Relaxed surfaces of CsZn4Ga5Se12 (P1)

Miller indices refer to the conventional cell with roughly a = 8.8 Å, b = 8.7 Å, c = 8.7 Å, alpha = 107.5°, beta = 107.6°, gamma = 107.3°. A slab's termination, or an adsorbate's site, needn't be the most stable one. Unless it was free, the lattice is the bulk crystal's, which may come from another functional.

A (10-1) slab (2 Cs, 10 Ga, 24 Se and 8 Zn atoms), relaxed in r2SCAN+rVV10 with the first 17 atoms held:
44
Lattice="8.6604 0 0 -3.4743 8.9138 0 0 0 29.9893" pbc="T T F"
Zn 6.97 3.668 12.512
Se 5.965 5.898 12.69
Se 1.761 0.856 13.143
Ga -0.956 7.49 13.076
Cs 2.591 4.524 13.668
Se 3.403 8.221 14.195
Ga -0.039 0.933 14.745
Se -0.729 3.202 14.723
Se 0.038 6.884 15.244
Se 4.272 1.934 15.699
Ga 1.645 8.646 15.874
Se 5.136 5.57 16.253
Zn 6.132 3.349 16.384
Ga -1.802 7.106 16.845
Se 0.783 0.427 16.977
Se 1.6 4.25 17.344
Zn 2.636 2.028 17.489
Se 6.029 2.445 8.157
Se -1.786 6.284 8.603
Se 2.558 1.137 9.124
Ga -1.38 4.05 9.209
Zn -0.393 7.84 9.72
Ga 4.292 2.734 9.777
Se 3.299 4.828 10.067
Se 4.192 8.617 10.238
Zn 5.095 6.331 10.38
Zn 0.765 1.259 10.795
Se 0.146 3.623 10.954
Se 0.935 7.164 11.611
Ga 6.058 0.042 11.928
Se 5.058 2.181 12.099
Zn 3.367 5.832 17.879
Se 2.685 8.148 17.989
Se 6.972 2.743 18.669
Ga -0.03 4.514 19.082
Se -1.018 6.722 19.125
Ga 4.885 3.202 19.638
Zn 0.93 8.194 19.612
Se 3.322 1.51 19.834
Se 4.367 5.399 20.293
Cs -0.015 0.162 20.669
Se 0.597 3.951 21.337
Ga 2.178 5.626 21.273
Se 1.856 7.807 21.853

A (31-4) slab (6 Cs, 30 Ga, 72 Se and 24 Zn atoms), relaxed in r2SCAN+rVV10 with the first 44 atoms held:
132
Lattice="9.567 0 0 3.431 29.1253 0 0 0 26.4106" pbc="T T F"
Se 6.547 17.988 12.099
Se 3.549 22.374 12.146
Se 0.063 0.075 12.152
Zn 5.705 2.182 12.237
Ga 8.708 4.496 12.186
Ga 5.716 9.009 12.222
Se 6.597 11.291 12.219
Cs 9.746 13.456 12.222
Se 3.296 15.626 12.222
Se 9.681 20.277 12.186
Zn 12.242 26.837 12.214
Ga 2.469 0.09 12.284
Se 3.274 2.331 12.334
Se 9.766 6.721 12.279
Se 3.351 8.838 12.288
Ga 5.694 15.761 12.256
Zn 8.989 17.907 12.302
Ga 2.52 20.185 12.272
Se 6.584 24.541 12.304
Zn 9.021 24.736 12.261
Se 9.797 27.026 12.317
Se 6.348 4.528 12.357
Se 9.692 10.159 14.053
Se 3.259 12.448 14.141
Se 6.694 14.545 14.101
Se 6.639 21.371 14.106
Ga 5.717 25.792 14.14
Se 6.496 1.009 14.242
Ga 8.861 1.18 14.176
Se 9.742 3.463 14.174
Cs 3.324 5.627 14.177
Se 6.441 7.797 14.176
Ga 8.839 7.932 14.211
Ga 5.665 12.356 14.227
Zn 2.599 16.907 14.215
Zn 5.821 19.008 14.169
Ga 9.045 21.386 14.239
Zn 12.282 23.479 14.191
Se 6.775 28.018 14.233
Zn 2.567 10.078 14.256
Se 9.729 16.712 14.259
Se 3.375 19.197 14.271
Se 9.851 23.628 14.289
Se 3.357 25.825 14.312
Se 6.667 17.756 7.737
Se 9.699 19.916 7.66
Se 9.758 13.527 7.861
Se 3.093 2.309 8.072
Se 6.321 4.568 8.139
Se 3.444 8.842 8.14
Se 6.413 11.3 8.178
Se 3.331 15.787 8.236
Se 9.74 27.065 8.212
Se 9.585 6.849 8.3
Se 3.313 22.405 8.258
Se 6.574 24.533 8.292
Cs 3.575 28.976 8.361
Zn 8.858 17.927 8.617
Zn 8.711 11.617 8.652
Zn 2.295 13.53 8.722
Ga 5.642 16.004 8.74
Ga 11.628 20.496 8.687
Ga 5.244 2.541 8.783
Ga 8.739 25.048 8.781
Zn 8.578 4.764 8.888
Ga 2.359 7.028 8.916
Cs 6.614 21.221 9.936
Se 6.444 7.999 10.138
Zn 2.635 9.944 10.121
Ga 5.614 12.228 10.114
Se 3.414 25.817 10.134
Se 6.557 1.115 10.157
Zn 2.461 3.273 10.202
Se 3.373 19.129 10.224
Ga 12.168 23.569 10.229
Se 9.555 3.199 10.342
Zn 5.663 5.676 10.29
Ga 8.827 8.018 10.34
Se 6.63 14.553 10.335
Ga 2.535 16.838 10.284
Se 9.728 23.445 10.256
Zn 5.849 25.684 10.308
Ga 8.984 27.995 10.275
Se 6.56 28.09 10.254
Se 9.751 10.185 10.364
Se 9.741 16.594 10.359
Se 3.232 5.573 10.523
Se 3.269 12.284 10.466
Se 3.358 2.271 15.994
Se 6.395 4.468 16.049
Se 9.821 13.519 15.987
Se 9.851 6.721 16.066
Zn 5.698 9.152 16.145
Zn 8.875 11.242 16.111
Se 0.034 0.012 16.151
Ga 2.441 0.072 16.191
Ga 8.788 4.547 16.168
Se 3.269 8.796 16.235
Zn 5.887 15.613 16.218
Ga 8.9 17.938 16.156
Se 6.522 18.003 16.243
Se 9.936 20.226 16.199
Se 3.483 22.2 16.153
Ga 5.858 22.423 16.154
Se 6.676 24.762 16.158
Se 6.462 11.406 16.279
Ga 2.685 13.528 16.266
Se 3.455 15.789 16.251
Zn 5.773 1.986 16.424
Cs 9.941 26.894 16.525
Zn 8.725 8.131 17.621
Ga 2.323 10.454 17.597
Ga 8.767 14.974 17.592
Zn 2.458 3.632 17.686
Ga 8.849 21.733 17.747
Ga 5.376 26.11 17.693
Zn 8.574 1.522 17.779
Ga 5.539 5.836 17.76
Zn 12.204 23.657 17.806
Se 9.828 16.995 18.138
Cs 3.542 18.93 18.061
Se 6.617 28.041 18.122
Se 9.652 3.636 18.21
Se 6.645 14.496 18.214
Se 6.589 21.526 18.229
Se 6.46 7.948 18.273
Se 9.64 10.208 18.283
Se 3.349 12.403 18.261
Se 6.448 0.964 18.417
Se 3.44 5.557 18.606
Se 10.065 23.345 18.79
Se 3.447 25.635 18.776
